Relaxed structures: HfPdSb

Biaxial strain was applied to HfPdSb in the (0001) plane. Positive strain is tensile. The atoms and the rest of the lattice relaxed, so that the only stress is the imposed one.

HfPdSb (P-62m), relaxed in LDA (VASP):
{"group": "P-62m", "cell": {"a": 6.873, "c": 4.095}, "sites": [["Hf", "3f", 0, 0.5847, 0], ["Pd", "3g", 0, 0.2559, 0.5], ["Sb", "1a", 0, 0, 0], ["Sb", "2d", "1/3", "2/3", 0.5]]}

HfPdSb (P-62m), relaxed in rMS-RPBEl (VASP):
{"group": "P-62m", "cell": {"a": 6.949, "c": 4.149}, "sites": [["Hf", "3f", 0, 0.5853, 0], ["Pd", "3g", 0, 0.2573, 0.5], ["Sb", "1a", 0, 0, 0], ["Sb", "2d", "1/3", "2/3", 0.5]]}

HfPdSb (P-62m), -0.5% biaxial strain in the (0001) plane, relaxed in r2SCAN (VASP):
{"group": "P-62m", "cell": {"a": 6.945, "c": 4.173}, "sites": [["Hf", "3f", 0, 0.5857, 0], ["Pd", "3g", 0, 0.2573, 0.5], ["Sb", "1a", 0, 0, 0], ["Sb", "2d", "1/3", "2/3", 0.5]]}

HfPdSb (P-62m), -0.5% biaxial strain in the (0001) plane, relaxed in PBEsol (GPAW):
{"group": "P-62m", "cell": {"a": 6.888, "c": 4.149}, "sites": [["Hf", "3f", 0, 0.5839, 0], ["Pd", "3g", 0, 0.255, 0.5], ["Sb", "1a", 0, 0, 0], ["Sb", "2d", "1/3", "2/3", 0.5]]}

HfPdSb (P-62m), -0.5% biaxial strain in the (0001) plane, relaxed in rMS-RPBEl (VASP):
{"group": "P-62m", "cell": {"a": 6.914, "c": 4.176}, "sites": [["Hf", "3f", 0, 0.5837, 0], ["Pd", "3g", 0, 0.2559, 0.5], ["Sb", "1a", 0, 0, 0], ["Sb", "2d", "1/3", "2/3", 0.5]]}

HfPdSb (P-62m), +0.5% biaxial strain in the (0001) plane, relaxed in r2SCAN (VASP):
{"group": "P-62m", "cell": {"a": 7.015, "c": 4.121}, "sites": [["Hf", "3f", 0, 0.5886, 0], ["Pd", "3g", 0, 0.2603, 0.5], ["Sb", "1a", 0, 0, 0], ["Sb", "2d", "1/3", "2/3", 0.5]]}

HfPdSb (P-62m), +0.5% biaxial strain in the (0001) plane, relaxed in PBEsol (GPAW):
{"group": "P-62m", "cell": {"a": 6.957, "c": 4.096}, "sites": [["Hf", "3f", 0, 0.5869, 0], ["Pd", "3g", 0, 0.2578, 0.5], ["Sb", "1a", 0, 0, 0], ["Sb", "2d", "1/3", "2/3", 0.5]]}

HfPdSb (P-62m), +0.5% biaxial strain in the (0001) plane, relaxed in rMS-RPBEl (VASP):
{"group": "P-62m", "cell": {"a": 6.984, "c": 4.123}, "sites": [["Hf", "3f", 0, 0.5868, 0], ["Pd", "3g", 0, 0.2587, 0.5], ["Sb", "1a", 0, 0, 0], ["Sb", "2d", "1/3", "2/3", 0.5]]}

HfPdSb (P-62m), +1% biaxial strain in the (0001) plane, relaxed in r2SCAN (VASP):
{"group": "P-62m", "cell": {"a": 7.05, "c": 4.095}, "sites": [["Hf", "3f", 0, 0.59, 0], ["Pd", "3g", 0, 0.262, 0.5], ["Sb", "1a", 0, 0, 0], ["Sb", "2d", "1/3", "2/3", 0.5]]}

HfPdSb (P-62m), +1% biaxial strain in the (0001) plane, relaxed in PBEsol (GPAW):
{"group": "P-62m", "cell": {"a": 6.992, "c": 4.07}, "sites": [["Hf", "3f", 0, 0.5884, 0], ["Pd", "3g", 0, 0.2593, 0.5], ["Sb", "1a", 0, 0, 0], ["Sb", "2d", "1/3", "2/3", 0.5]]}

HfPdSb (P-62m), +1% biaxial strain in the (0001) plane, relaxed in LDA (VASP):
{"group": "P-62m", "cell": {"a": 6.942, "c": 4.041}, "sites": [["Hf", "3f", 0, 0.5878, 0], ["Pd", "3g", 0, 0.259, 0.5], ["Sb", "1a", 0, 0, 0], ["Sb", "2d", "1/3", "2/3", 0.5]]}

HfPdSb (P-62m), +1% biaxial strain in the (0001) plane, relaxed in rMS-RPBEl (VASP):
{"group": "P-62m", "cell": {"a": 7.018, "c": 4.097}, "sites": [["Hf", "3f", 0, 0.5882, 0], ["Pd", "3g", 0, 0.2602, 0.5], ["Sb", "1a", 0, 0, 0], ["Sb", "2d", "1/3", "2/3", 0.5]]}

HfPdSb (P-62m), +1% biaxial strain in the (0001) plane, other dimensions held, relaxed in r2SCAN (VASP):
{"group": "P-62m", "cell": {"a": 7.05, "c": 4.147}, "sites": [["Hf", "3f", 0, 0.5892, 0], ["Pd", "3g", 0, 0.2614, 0.5], ["Sb", "1a", 0, 0, 0], ["Sb", "2d", "1/3", "2/3", 0.5]]}

HfPdSb (P-62m), +1% biaxial strain in the (0001) plane, other dimensions held, relaxed in PBEsol (GPAW):
{"group": "P-62m", "cell": {"a": 6.992, "c": 4.123}, "sites": [["Hf", "3f", 0, 0.5874, 0], ["Pd", "3g", 0, 0.2586, 0.5], ["Sb", "1a", 0, 0, 0], ["Sb", "2d", "1/3", "2/3", 0.5]]}

HfPdSb (P-62m), +1% biaxial strain in the (0001) plane, other dimensions held, relaxed in rMS-RPBEl (VASP):
{"group": "P-62m", "cell": {"a": 7.018, "c": 4.15}, "sites": [["Hf", "3f", 0, 0.5872, 0], ["Pd", "3g", 0, 0.2596, 0.5], ["Sb", "1a", 0, 0, 0], ["Sb", "2d", "1/3", "2/3", 0.5]]}
